Relaxed surfaces of SrGa12O19 (P63mc)

Miller indices refer to the conventional cell with roughly a = 5.9 Å, c = 23.1 Å. A slab's termination, or an adsorbate's site, needn't be the most stable one. Unless it was free, the lattice is the bulk crystal's, which may come from another functional.

A (10-10) slab (48 Ga, 76 O and 4 Sr atoms), relaxed in r2SCAN with the first 76 atoms held:
128
Lattice="5.797 0 0 0 22.8161 0 0 0 27.1142" pbc="T T F"
Ga 2.899 0.169 11.047
O 2.899 2.289 11.047
Ga 2.899 5.728 11.047
O 2.899 9.117 11.047
O 0 9.152 11.003
Ga 2.899 11.577 11.047
O 0 13.709 11.002
O 2.899 13.697 11.047
Ga 2.899 17.136 11.047
O 2.899 20.525 11.047
O 0 2.301 11.092
O 0 20.56 11.091
O 1.544 6.912 11.829
O 4.253 6.912 11.829
O 1.549 15.926 11.826
O 4.248 15.926 11.826
Ga 1.431 3.234 11.894
Ga 4.366 3.234 11.894
Ga 1.44 19.632 11.889
Ga 4.357 19.632 11.889
O 1.315 11.44 11.961
O 4.482 11.44 11.961
O 2.899 4.518 12.605
O 2.899 18.32 12.61
O 0 4.463 12.72
Ga 0 6.346 12.72
Ga 2.899 8.224 12.731
Ga 0 10.059 12.72
Ga 0 12.797 12.72
Ga 2.899 14.642 12.742
Ga 0 16.512 12.72
O 0 18.391 12.72
Sr 0 22.805 12.72
O 2.899 0.032 12.875
O 1.41 2.301 13.534
O 4.387 2.301 13.534
O 1.411 20.56 13.535
O 4.386 20.56 13.535
O 1.487 9.152 13.579
O 4.31 9.152 13.579
O 1.488 13.709 13.58
O 4.309 13.709 13.58
O 0 11.44 14.239
Ga 2.899 1.389 14.394
Ga 0 3.234 14.373
Ga 2.899 5.104 14.394
O 2.899 6.983 14.394
Sr 2.899 11.397 14.394
O 2.899 15.871 14.394
Ga 2.899 17.754 14.394
Ga 0 19.632 14.383
Ga 2.899 21.467 14.394
O 0 6.912 14.504
O 0 15.926 14.509
O 1.583 0.032 15.153
O 4.214 0.032 15.153
Ga 1.459 8.224 15.225
Ga 4.338 8.224 15.225
Ga 1.468 14.642 15.22
Ga 4.329 14.642 15.22
O 1.349 4.518 15.288
O 4.448 4.518 15.288
O 1.354 18.32 15.285
O 4.443 18.32 15.285
O 2.899 9.152 16.024
O 2.899 13.709 16.022
Ga 0 0.169 16.067
O 0 2.289 16.067
O 2.899 2.301 16.112
Ga 0 5.728 16.067
O 0 9.117 16.067
Ga 0 11.577 16.067
O 0 13.697 16.067
Ga 0 17.136 16.067
O 0 20.525 16.067
O 2.899 20.56 16.111
Sr 2.53 0.031 7.781
O 5.716 0.001 7.994
O 3.744 2.106 8.416
O 3.704 20.739 8.396
O 0.726 3.144 8.573
O 0.686 19.71 8.576
Ga 5.426 1.455 9.234
Ga 5.36 21.383 9.22
Ga 2.521 3.073 9.31
Ga 2.471 19.821 9.323
Ga 0.043 4.853 9.425
O 0.022 6.86 9.438
O 0.023 15.98 9.418
Ga 0.037 18.013 9.417
O 2.906 7.076 9.546
O 2.906 15.743 9.548
O 1.508 0.06 9.954
O 4.224 4.496 10.229
Ga 4.432 14.86 10.249
O 4.239 18.322 10.247
O 4.567 0.021 10.331
Ga 1.399 8.021 10.27
Ga 4.413 8.01 10.267
Ga 1.386 14.843 10.254
O 1.616 18.286 10.349
O 1.621 4.548 10.368
O 4.484 15.989 16.736
Ga 1.503 3.394 16.848
Ga 4.3 3.387 16.847
O 1.382 6.833 16.786
O 4.453 6.854 16.804
O 1.695 11.561 16.81
O 1.327 15.94 16.834
Ga 1.502 19.435 16.842
Ga 4.299 19.442 16.84
O 4.582 11.203 17.299
Ga 2.914 6.249 17.434
O 0.002 4.292 17.57
O 0 18.49 17.569
O 2.907 4.397 17.742
Ga 2.892 16.375 17.686
O 2.906 18.321 17.695
Ga 5.149 9.319 17.797
Ga 5.247 14.557 17.807
Ga 2.308 13.111 17.942
Ga 2.402 10.254 18.126
O 3.466 14.736 18.567
O 3.643 9.009 18.73
O 0.653 13.682 18.771
O 0.757 9.754 18.867
O 2.831 11.855 19.183
Sr 5.231 11.665 19.632

A (10-10) slab (48 Ga, 76 O and 4 Sr atoms), relaxed in r2SCAN with the first 90 atoms held:
128
Lattice="5.797 0 0 0 22.8161 0 0 0 27.1142" pbc="T T F"
Sr 2.53 0.031 6.531
O 5.716 0.001 6.744
O 3.704 20.739 7.146
O 3.744 2.106 7.166
O 0.726 3.144 7.323
O 0.686 19.71 7.326
Ga 5.426 1.455 7.984
Ga 5.36 21.383 7.97
Ga 2.521 3.073 8.06
Ga 2.471 19.821 8.073
Ga 0.043 4.853 8.175
O 0.022 6.86 8.188
O 0.023 15.98 8.168
Ga 0.037 18.013 8.167
O 2.906 7.076 8.296
O 2.906 15.743 8.298
O 1.508 0.06 8.704
O 4.224 4.496 8.979
Ga 1.399 8.021 9.02
Ga 4.413 8.01 9.017
Ga 1.386 14.843 9.004
Ga 4.432 14.86 8.999
O 4.239 18.322 8.997
O 4.567 0.021 9.081
O 1.621 4.548 9.118
O 1.616 18.286 9.099
Ga 2.899 0.169 9.797
O 0 2.301 9.842
O 2.899 2.289 9.797
Ga 2.899 5.728 9.797
O 2.899 9.117 9.797
O 0 9.152 9.753
Ga 2.899 11.577 9.797
O 0 13.709 9.752
O 2.899 13.697 9.797
Ga 2.899 17.136 9.797
O 2.899 20.525 9.797
O 0 20.56 9.841
Ga 1.431 3.234 10.644
Ga 4.366 3.234 10.644
O 1.544 6.912 10.579
O 4.253 6.912 10.579
O 1.549 15.926 10.576
O 4.248 15.926 10.576
Ga 1.44 19.632 10.639
Ga 4.357 19.632 10.639
O 1.315 11.44 10.711
O 4.482 11.44 10.711
O 2.899 4.518 11.355
O 2.899 18.32 11.36
O 0 4.463 11.47
Ga 0 6.346 11.47
Ga 2.899 8.224 11.481
Ga 0 10.059 11.47
Ga 0 12.797 11.47
Ga 2.899 14.642 11.492
Ga 0 16.512 11.47
O 0 18.391 11.47
Sr 0 22.805 11.47
O 2.899 0.032 11.625
O 1.41 2.301 12.284
O 4.387 2.301 12.284
O 1.487 9.152 12.329
O 4.31 9.152 12.329
O 1.488 13.709 12.33
O 4.309 13.709 12.33
O 1.411 20.56 12.285
O 4.386 20.56 12.285
O 0 11.44 12.989
Ga 2.899 1.389 13.144
Ga 0 3.234 13.123
Ga 2.899 5.104 13.144
O 2.899 6.983 13.144
Sr 2.899 11.397 13.144
O 2.899 15.871 13.144
Ga 2.899 17.754 13.144
Ga 0 19.632 13.133
Ga 2.899 21.467 13.144
O 0 6.912 13.254
O 0 15.926 13.259
O 1.583 0.032 13.903
O 4.214 0.032 13.903
O 1.349 4.518 14.038
O 4.448 4.518 14.038
Ga 1.459 8.224 13.975
Ga 4.338 8.224 13.975
Ga 1.468 14.642 13.97
Ga 4.329 14.642 13.97
O 1.354 18.32 14.035
O 4.443 18.32 14.035
Ga 0 0.135 14.654
O 2.89 9.187 14.699
O 5.786 9.131 14.77
Ga 0.112 11.676 14.811
O 5.737 13.703 14.844
O 2.89 13.77 14.846
Ga 0.08 17.129 14.886
O 0.006 20.635 14.93
O 0.002 2.122 14.961
O 2.902 2.302 15.016
Ga 0.024 5.785 14.955
O 2.908 20.508 15.075
O 4.521 15.994 15.503
Ga 1.5 3.379 15.625
Ga 4.312 3.378 15.622
O 1.406 6.881 15.585
O 4.449 6.889 15.585
O 1.78 11.593 15.562
O 1.358 15.919 15.606
Ga 4.315 19.411 15.645
Ga 1.502 19.439 15.656
O 4.678 11.262 16.035
Ga 2.927 6.249 16.219
O 0.009 4.305 16.315
O 0.022 18.478 16.341
O 2.912 4.425 16.522
Ga 5.187 9.396 16.501
Ga 2.929 16.361 16.465
O 2.918 18.259 16.492
Ga 5.268 14.567 16.584
Ga 2.356 13.146 16.728
Ga 2.431 10.284 16.892
O 3.506 14.746 17.363
O 3.692 9.059 17.451
O 0.689 13.695 17.533
O 0.79 9.774 17.604
O 2.873 11.873 17.95
Sr 5.267 11.672 18.392

A (10-10) slab with OH added as an adsorbate (48 Ga, 1 H, 77 O and 4 Sr atoms, net moment 1 μB), relaxed in r2SCAN with the first 90 atoms held:
130
Lattice="5.797 0 0 0 22.8161 0 0 0 27.1142" pbc="T T F"
Sr 2.53 0.031 6.531
O 5.716 0.001 6.744
O 3.704 20.739 7.146
O 3.744 2.106 7.166
O 0.726 3.144 7.323
O 0.686 19.71 7.326
Ga 5.426 1.455 7.984
Ga 5.36 21.383 7.97
Ga 2.521 3.073 8.06
Ga 2.471 19.821 8.073
Ga 0.043 4.853 8.175
O 0.022 6.86 8.188
O 0.023 15.98 8.168
Ga 0.037 18.013 8.167
O 2.906 7.076 8.296
O 2.906 15.743 8.298
O 1.508 0.06 8.704
O 4.224 4.496 8.979
Ga 1.399 8.021 9.02
Ga 4.413 8.01 9.017
Ga 1.386 14.843 9.004
Ga 4.432 14.86 8.999
O 4.239 18.322 8.997
O 4.567 0.021 9.081
O 1.621 4.548 9.118
O 1.616 18.286 9.099
Ga 2.899 0.169 9.797
O 0 2.301 9.842
O 2.899 2.289 9.797
Ga 2.899 5.728 9.797
O 2.899 9.117 9.797
O 0 9.152 9.753
Ga 2.899 11.577 9.797
O 0 13.709 9.752
O 2.899 13.697 9.797
Ga 2.899 17.136 9.797
O 2.899 20.525 9.797
O 0 20.56 9.841
Ga 1.431 3.234 10.644
Ga 4.366 3.234 10.644
O 1.544 6.912 10.579
O 4.253 6.912 10.579
O 1.549 15.926 10.576
O 4.248 15.926 10.576
Ga 1.44 19.632 10.639
Ga 4.357 19.632 10.639
O 1.315 11.44 10.711
O 4.482 11.44 10.711
O 2.899 4.518 11.355
O 2.899 18.32 11.36
O 0 4.463 11.47
Ga 0 6.346 11.47
Ga 2.899 8.224 11.481
Ga 0 10.059 11.47
Ga 0 12.797 11.47
Ga 2.899 14.642 11.492
Ga 0 16.512 11.47
O 0 18.391 11.47
Sr 0 22.805 11.47
O 2.899 0.032 11.625
O 1.41 2.301 12.284
O 4.387 2.301 12.284
O 1.487 9.152 12.329
O 4.31 9.152 12.329
O 1.488 13.709 12.33
O 4.309 13.709 12.33
O 1.411 20.56 12.285
O 4.386 20.56 12.285
O 0 11.44 12.989
Ga 2.899 1.389 13.144
Ga 0 3.234 13.123
Ga 2.899 5.104 13.144
O 2.899 6.983 13.144
Sr 2.899 11.397 13.144
O 2.899 15.871 13.144
Ga 2.899 17.754 13.144
Ga 0 19.632 13.133
Ga 2.899 21.467 13.144
O 0 6.912 13.254
O 0 15.926 13.259
O 1.583 0.032 13.903
O 4.214 0.032 13.903
O 1.349 4.518 14.038
O 4.448 4.518 14.038
Ga 1.459 8.224 13.975
Ga 4.338 8.224 13.975
Ga 1.468 14.642 13.97
Ga 4.329 14.642 13.97
O 1.354 18.32 14.035
O 4.443 18.32 14.035
Ga 0 0.345 14.617
O 2.874 9.21 14.751
O 5.784 9.208 14.755
Ga 0.06 11.548 14.82
O 5.775 13.617 14.796
O 2.908 13.654 14.754
Ga 0.091 5.813 14.924
O 2.899 20.566 14.94
O 5.796 20.621 14.896
O 0.007 2.233 14.951
Ga 0.013 17.12 14.954
O 2.916 2.391 15.206
O 1.456 6.965 15.53
O 4.551 6.976 15.495
O 1.727 11.433 15.558
O 1.342 15.877 15.641
O 4.471 15.89 15.642
Ga 1.48 19.503 15.594
Ga 4.313 19.494 15.594
Ga 1.563 3.544 15.714
Ga 4.306 3.539 15.695
O 4.608 10.979 16.095
O 0 18.494 16.316
O 0.04 4.416 16.352
Ga 3.008 6.644 16.427
O 2.891 18.466 16.425
O 2.956 4.72 16.524
Ga 5.104 9.021 16.525
Ga 5.677 14.476 16.544
Ga 2.312 9.837 16.576
Ga 2.715 12.891 16.558
Ga 2.889 16.609 16.588
O 3.469 8.385 17.264
O 1.204 13.55 17.427
O 4.242 13.648 17.359
O 0.734 9.49 17.538
O 3.096 11.228 17.707
Sr 5.556 11.766 18.249
H 3.208 15.174 18.306
O 2.978 16.114 18.29

A (10-10) slab with OH added as an adsorbate (48 Ga, 1 H, 77 O and 4 Sr atoms, net moment 1 μB), relaxed in r2SCAN with the first 90 atoms held:
130
Lattice="5.797 0 0 0 22.8161 0 0 0 27.1142" pbc="T T F"
Sr 2.53 0.031 6.531
O 5.716 0.001 6.744
O 3.704 20.739 7.146
O 3.744 2.106 7.166
O 0.726 3.144 7.323
O 0.686 19.71 7.326
Ga 5.426 1.455 7.984
Ga 5.36 21.383 7.97
Ga 2.521 3.073 8.06
Ga 2.471 19.821 8.073
Ga 0.043 4.853 8.175
O 0.022 6.86 8.188
O 0.023 15.98 8.168
Ga 0.037 18.013 8.167
O 2.906 7.076 8.296
O 2.906 15.743 8.298
O 1.508 0.06 8.704
O 4.224 4.496 8.979
Ga 1.399 8.021 9.02
Ga 4.413 8.01 9.017
Ga 1.386 14.843 9.004
Ga 4.432 14.86 8.999
O 4.239 18.322 8.997
O 4.567 0.021 9.081
O 1.621 4.548 9.118
O 1.616 18.286 9.099
Ga 2.899 0.169 9.797
O 0 2.301 9.842
O 2.899 2.289 9.797
Ga 2.899 5.728 9.797
O 2.899 9.117 9.797
O 0 9.152 9.753
Ga 2.899 11.577 9.797
O 0 13.709 9.752
O 2.899 13.697 9.797
Ga 2.899 17.136 9.797
O 2.899 20.525 9.797
O 0 20.56 9.841
Ga 1.431 3.234 10.644
Ga 4.366 3.234 10.644
O 1.544 6.912 10.579
O 4.253 6.912 10.579
O 1.549 15.926 10.576
O 4.248 15.926 10.576
Ga 1.44 19.632 10.639
Ga 4.357 19.632 10.639
O 1.315 11.44 10.711
O 4.482 11.44 10.711
O 2.899 4.518 11.355
O 2.899 18.32 11.36
O 0 4.463 11.47
Ga 0 6.346 11.47
Ga 2.899 8.224 11.481
Ga 0 10.059 11.47
Ga 0 12.797 11.47
Ga 2.899 14.642 11.492
Ga 0 16.512 11.47
O 0 18.391 11.47
Sr 0 22.805 11.47
O 2.899 0.032 11.625
O 1.41 2.301 12.284
O 4.387 2.301 12.284
O 1.487 9.152 12.329
O 4.31 9.152 12.329
O 1.488 13.709 12.33
O 4.309 13.709 12.33
O 1.411 20.56 12.285
O 4.386 20.56 12.285
O 0 11.44 12.989
Ga 2.899 1.389 13.144
Ga 0 3.234 13.123
Ga 2.899 5.104 13.144
O 2.899 6.983 13.144
Sr 2.899 11.397 13.144
O 2.899 15.871 13.144
Ga 2.899 17.754 13.144
Ga 0 19.632 13.133
Ga 2.899 21.467 13.144
O 0 6.912 13.254
O 0 15.926 13.259
O 1.583 0.032 13.903
O 4.214 0.032 13.903
O 1.349 4.518 14.038
O 4.448 4.518 14.038
Ga 1.459 8.224 13.975
Ga 4.338 8.224 13.975
Ga 1.468 14.642 13.97
Ga 4.329 14.642 13.97
O 1.354 18.32 14.035
O 4.443 18.32 14.035
Ga 0 0.285 14.624
O 2.885 9.246 14.716
O 2.9 2.332 14.791
O 5.786 9.286 14.753
Ga 0.021 11.417 14.8
O 2.871 13.686 14.796
O 5.718 13.657 14.846
Ga 0.086 17.124 14.897
O 0.006 20.544 14.924
O 0.001 2.146 15.017
Ga 0.033 5.716 14.96
O 2.91 20.489 15.097
O 4.539 15.948 15.506
O 4.521 7.021 15.579
O 1.375 15.866 15.609
Ga 4.331 19.403 15.647
Ga 1.538 3.329 15.7
Ga 4.262 3.351 15.691
O 1.365 7.133 15.687
O 1.596 11.556 15.709
Ga 1.49 19.434 15.657
O 4.356 11.313 15.906
O 0.01 4.354 16.276
Ga 2.791 10.166 16.443
O 0.029 18.42 16.358
Ga 5.759 8.414 16.468
Ga 2.953 16.359 16.453
O 2.928 18.224 16.494
Ga 2.38 13.183 16.624
Ga 5.299 14.475 16.57
O 2.899 3.877 16.797
Ga 3.024 7.259 16.813
O 4.037 8.873 17.26
O 3.516 14.675 17.318
O 1.251 9.379 17.371
O 0.735 13.566 17.524
O 3.203 11.817 17.718
H 2.819 5.288 17.877
Sr 5.653 11.262 18.045
O 2.861 6.212 18.214

A (10-10) slab (48 Ga, 76 O and 4 Sr atoms), relaxed in r2SCAN with the first 90 atoms held:
128
Lattice="5.797 0 0 0 22.8161 0 0 0 27.1142" pbc="T T F"
Sr 2.53 0.031 6.531
O 5.716 0.001 6.744
O 3.704 20.739 7.146
O 3.744 2.106 7.166
O 0.726 3.144 7.323
O 0.686 19.71 7.326
Ga 5.426 1.455 7.984
Ga 5.36 21.383 7.97
Ga 2.521 3.073 8.06
Ga 2.471 19.821 8.073
Ga 0.043 4.853 8.175
O 0.022 6.86 8.188
O 0.023 15.98 8.168
Ga 0.037 18.013 8.167
O 2.906 7.076 8.296
O 2.906 15.743 8.298
O 1.508 0.06 8.704
O 4.224 4.496 8.979
Ga 1.399 8.021 9.02
Ga 4.413 8.01 9.017
Ga 1.386 14.843 9.004
Ga 4.432 14.86 8.999
O 4.239 18.322 8.997
O 4.567 0.021 9.081
O 1.621 4.548 9.118
O 1.616 18.286 9.099
Ga 2.899 0.169 9.797
O 0 2.301 9.842
O 2.899 2.289 9.797
Ga 2.899 5.728 9.797
O 2.899 9.117 9.797
O 0 9.152 9.753
Ga 2.899 11.577 9.797
O 0 13.709 9.752
O 2.899 13.697 9.797
Ga 2.899 17.136 9.797
O 2.899 20.525 9.797
O 0 20.56 9.841
Ga 1.431 3.234 10.644
Ga 4.366 3.234 10.644
O 1.544 6.912 10.579
O 4.253 6.912 10.579
O 1.549 15.926 10.576
O 4.248 15.926 10.576
Ga 1.44 19.632 10.639
Ga 4.357 19.632 10.639
O 1.315 11.44 10.711
O 4.482 11.44 10.711
O 2.899 4.518 11.355
O 2.899 18.32 11.36
O 0 4.463 11.47
Ga 0 6.346 11.47
Ga 2.899 8.224 11.481
Ga 0 10.059 11.47
Ga 0 12.797 11.47
Ga 2.899 14.642 11.492
Ga 0 16.512 11.47
O 0 18.391 11.47
Sr 0 22.805 11.47
O 2.899 0.032 11.625
O 1.41 2.301 12.284
O 4.387 2.301 12.284
O 1.487 9.152 12.329
O 4.31 9.152 12.329
O 1.488 13.709 12.33
O 4.309 13.709 12.33
O 1.411 20.56 12.285
O 4.386 20.56 12.285
O 0 11.44 12.989
Ga 2.899 1.389 13.144
Ga 0 3.234 13.123
Ga 2.899 5.104 13.144
O 2.899 6.983 13.144
Sr 2.899 11.397 13.144
O 2.899 15.871 13.144
Ga 2.899 17.754 13.144
Ga 0 19.632 13.133
Ga 2.899 21.467 13.144
O 0 6.912 13.254
O 0 15.926 13.259
O 1.583 0.032 13.903
O 4.214 0.032 13.903
O 1.349 4.518 14.038
O 4.448 4.518 14.038
Ga 1.459 8.224 13.975
Ga 4.338 8.224 13.975
Ga 1.468 14.642 13.97
Ga 4.329 14.642 13.97
O 1.354 18.32 14.035
O 4.443 18.32 14.035
Ga 0 0.427 14.589
O 2.908 9.196 14.69
O 5.783 9.226 14.769
Ga 0.073 11.256 14.814
O 2.889 13.727 14.798
O 5.763 13.731 14.804
O 5.796 2.257 14.94
Ga 0.049 5.834 14.934
Ga 0.039 17.127 14.937
O 0.005 20.602 14.879
O 2.905 20.554 14.982
O 2.907 2.402 15.228
O 1.419 6.956 15.502
O 4.522 7.006 15.537
O 1.707 11.378 15.634
O 1.401 15.975 15.613
Ga 1.471 19.523 15.595
Ga 4.345 19.519 15.596
Ga 1.568 3.594 15.724
Ga 4.282 3.575 15.71
O 4.515 15.954 15.729
O 4.562 11.111 16.064
Ga 2.923 16.675 16.219
O 0.016 18.509 16.333
O 0.024 4.421 16.362
Ga 2.949 6.709 16.421
O 2.937 4.752 16.528
Ga 4.849 9.19 16.49
O 2.919 18.465 16.505
Ga 5.441 14.261 16.572
Ga 2.528 12.776 16.769
Ga 2.08 9.953 16.993
O 3.271 8.448 17.278
O 0.992 13.57 17.518
O 3.959 13.778 17.463
O 0.417 9.479 17.659
O 2.742 11.323 18.044
Sr 5.196 11.727 18.368

A (10-10) slab (48 Ga, 76 O and 4 Sr atoms), relaxed in HSE06+D4 with the first 90 atoms held:
128
Lattice="5.797 0 0 0 22.8161 0 0 0 27.1142" pbc="T T F"
Sr 2.53 0.031 6.531
O 5.716 0.001 6.744
O 3.704 20.739 7.146
O 3.744 2.106 7.166
O 0.726 3.144 7.323
O 0.686 19.71 7.326
Ga 5.426 1.455 7.984
Ga 5.36 21.383 7.97
Ga 2.521 3.073 8.06
Ga 2.471 19.821 8.073
Ga 0.043 4.853 8.175
O 0.022 6.86 8.188
O 0.023 15.98 8.168
Ga 0.037 18.013 8.167
O 2.906 7.076 8.296
O 2.906 15.743 8.298
O 1.508 0.06 8.704
O 4.224 4.496 8.979
Ga 1.399 8.021 9.02
Ga 4.413 8.01 9.017
Ga 1.386 14.843 9.004
Ga 4.432 14.86 8.999
O 4.239 18.322 8.997
O 4.567 0.021 9.081
O 1.621 4.548 9.118
O 1.616 18.286 9.099
Ga 2.899 0.169 9.797
O 0 2.301 9.842
O 2.899 2.289 9.797
Ga 2.899 5.728 9.797
O 2.899 9.117 9.797
O 0 9.152 9.753
Ga 2.899 11.577 9.797
O 0 13.709 9.752
O 2.899 13.697 9.797
Ga 2.899 17.136 9.797
O 2.899 20.525 9.797
O 0 20.56 9.841
Ga 1.431 3.234 10.644
Ga 4.366 3.234 10.644
O 1.544 6.912 10.579
O 4.253 6.912 10.579
O 1.549 15.926 10.576
O 4.248 15.926 10.576
Ga 1.44 19.632 10.639
Ga 4.357 19.632 10.639
O 1.315 11.44 10.711
O 4.482 11.44 10.711
O 2.899 4.518 11.355
O 2.899 18.32 11.36
O 0 4.463 11.47
Ga 0 6.346 11.47
Ga 2.899 8.224 11.481
Ga 0 10.059 11.47
Ga 0 12.797 11.47
Ga 2.899 14.642 11.492
Ga 0 16.512 11.47
O 0 18.391 11.47
Sr 0 22.805 11.47
O 2.899 0.032 11.625
O 1.41 2.301 12.284
O 4.387 2.301 12.284
O 1.487 9.152 12.329
O 4.31 9.152 12.329
O 1.488 13.709 12.33
O 4.309 13.709 12.33
O 1.411 20.56 12.285
O 4.386 20.56 12.285
O 0 11.44 12.989
Ga 2.899 1.389 13.144
Ga 0 3.234 13.123
Ga 2.899 5.104 13.144
O 2.899 6.983 13.144
Sr 2.899 11.397 13.144
O 2.899 15.871 13.144
Ga 2.899 17.754 13.144
Ga 0 19.632 13.133
Ga 2.899 21.467 13.144
O 0 6.912 13.254
O 0 15.926 13.259
O 1.583 0.032 13.903
O 4.214 0.032 13.903
O 1.349 4.518 14.038
O 4.448 4.518 14.038
Ga 1.459 8.224 13.975
Ga 4.338 8.224 13.975
Ga 1.468 14.642 13.97
Ga 4.329 14.642 13.97
O 1.354 18.32 14.035
O 4.443 18.32 14.035
Ga 0 0.454 14.56
O 2.906 9.191 14.685
O 5.785 9.218 14.757
Ga 0.084 11.237 14.794
O 2.889 13.732 14.791
O 5.765 13.741 14.788
O 5.794 2.267 14.92
Ga 0.051 5.838 14.916
Ga 0.039 17.124 14.92
O 0.005 20.585 14.867
O 2.905 20.545 14.965
O 2.907 2.419 15.223
O 1.419 6.956 15.487
O 4.524 7.003 15.514
O 1.72 11.38 15.59
O 1.402 15.977 15.594
Ga 1.47 19.517 15.577
Ga 4.346 19.513 15.577
Ga 1.577 3.614 15.714
Ga 4.282 3.589 15.697
O 4.512 15.953 15.707
O 4.576 11.098 16.036
Ga 2.925 16.678 16.183
O 0.026 4.422 16.343
O 0.016 18.503 16.313
Ga 2.954 6.721 16.394
O 2.942 4.768 16.511
Ga 4.864 9.191 16.472
Ga 5.451 14.257 16.548
O 2.919 18.459 16.48
Ga 2.536 12.777 16.73
Ga 2.099 9.957 16.94
O 3.287 8.45 17.244
O 3.974 13.765 17.427
O 1.004 13.565 17.48
O 0.44 9.491 17.617
O 2.76 11.319 17.988
Sr 5.188 11.727 18.319

A (10-10) slab with OH added as an adsorbate (48 Ga, 1 H, 77 O and 4 Sr atoms, net moment 1 μB), relaxed in HSE06+D4 with the first 90 atoms held:
130
Lattice="5.797 0 0 0 22.8161 0 0 0 27.1142" pbc="T T F"
Sr 2.53 0.031 6.531
O 5.716 0.001 6.744
O 3.704 20.739 7.146
O 3.744 2.106 7.166
O 0.726 3.144 7.323
O 0.686 19.71 7.326
Ga 5.426 1.455 7.984
Ga 5.36 21.383 7.97
Ga 2.521 3.073 8.06
Ga 2.471 19.821 8.073
Ga 0.043 4.853 8.175
O 0.022 6.86 8.188
O 0.023 15.98 8.168
Ga 0.037 18.013 8.167
O 2.906 7.076 8.296
O 2.906 15.743 8.298
O 1.508 0.06 8.704
O 4.224 4.496 8.979
Ga 1.399 8.021 9.02
Ga 4.413 8.01 9.017
Ga 1.386 14.843 9.004
Ga 4.432 14.86 8.999
O 4.239 18.322 8.997
O 4.567 0.021 9.081
O 1.621 4.548 9.118
O 1.616 18.286 9.099
Ga 2.899 0.169 9.797
O 0 2.301 9.842
O 2.899 2.289 9.797
Ga 2.899 5.728 9.797
O 2.899 9.117 9.797
O 0 9.152 9.753
Ga 2.899 11.577 9.797
O 0 13.709 9.752
O 2.899 13.697 9.797
Ga 2.899 17.136 9.797
O 2.899 20.525 9.797
O 0 20.56 9.841
Ga 1.431 3.234 10.644
Ga 4.366 3.234 10.644
O 1.544 6.912 10.579
O 4.253 6.912 10.579
O 1.549 15.926 10.576
O 4.248 15.926 10.576
Ga 1.44 19.632 10.639
Ga 4.357 19.632 10.639
O 1.315 11.44 10.711
O 4.482 11.44 10.711
O 2.899 4.518 11.355
O 2.899 18.32 11.36
O 0 4.463 11.47
Ga 0 6.346 11.47
Ga 2.899 8.224 11.481
Ga 0 10.059 11.47
Ga 0 12.797 11.47
Ga 2.899 14.642 11.492
Ga 0 16.512 11.47
O 0 18.391 11.47
Sr 0 22.805 11.47
O 2.899 0.032 11.625
O 1.41 2.301 12.284
O 4.387 2.301 12.284
O 1.487 9.152 12.329
O 4.31 9.152 12.329
O 1.488 13.709 12.33
O 4.309 13.709 12.33
O 1.411 20.56 12.285
O 4.386 20.56 12.285
O 0 11.44 12.989
Ga 2.899 1.389 13.144
Ga 0 3.234 13.123
Ga 2.899 5.104 13.144
O 2.899 6.983 13.144
Sr 2.899 11.397 13.144
O 2.899 15.871 13.144
Ga 2.899 17.754 13.144
Ga 0 19.632 13.133
Ga 2.899 21.467 13.144
O 0 6.912 13.254
O 0 15.926 13.259
O 1.583 0.032 13.903
O 4.214 0.032 13.903
O 1.349 4.518 14.038
O 4.448 4.518 14.038
Ga 1.459 8.224 13.975
Ga 4.338 8.224 13.975
Ga 1.468 14.642 13.97
Ga 4.329 14.642 13.97
O 1.354 18.32 14.035
O 4.443 18.32 14.035
Ga 0 0.39 14.582
O 2.873 9.215 14.736
O 5.784 9.2 14.745
O 2.908 13.658 14.739
Ga 0.065 11.56 14.806
O 5.776 13.62 14.781
O 0.004 2.249 14.931
Ga 0.09 5.821 14.908
Ga 0.014 17.119 14.936
O 2.899 20.557 14.928
O 5.796 20.593 14.881
O 2.915 2.408 15.202
O 1.454 6.968 15.516
O 4.54 6.964 15.461
O 1.741 11.438 15.528
O 1.34 15.873 15.623
O 4.473 15.885 15.623
Ga 1.478 19.495 15.576
Ga 4.316 19.487 15.577
Ga 1.571 3.567 15.706
Ga 4.303 3.557 15.683
O 4.608 11.018 16.07
O 0.041 4.418 16.335
O 0.001 18.482 16.299
Ga 3.011 6.656 16.396
O 2.892 18.458 16.398
O 2.956 4.735 16.511
Ga 5.093 9.089 16.499
Ga 2.301 9.839 16.535
Ga 2.716 12.897 16.518
Ga 5.676 14.477 16.516
Ga 2.889 16.608 16.557
O 3.475 8.405 17.216
O 4.238 13.651 17.327
O 1.201 13.539 17.386
O 0.731 9.533 17.508
O 3.104 11.222 17.689
Sr 5.545 11.795 18.214
H 3.235 15.163 18.264
O 2.981 16.094 18.252
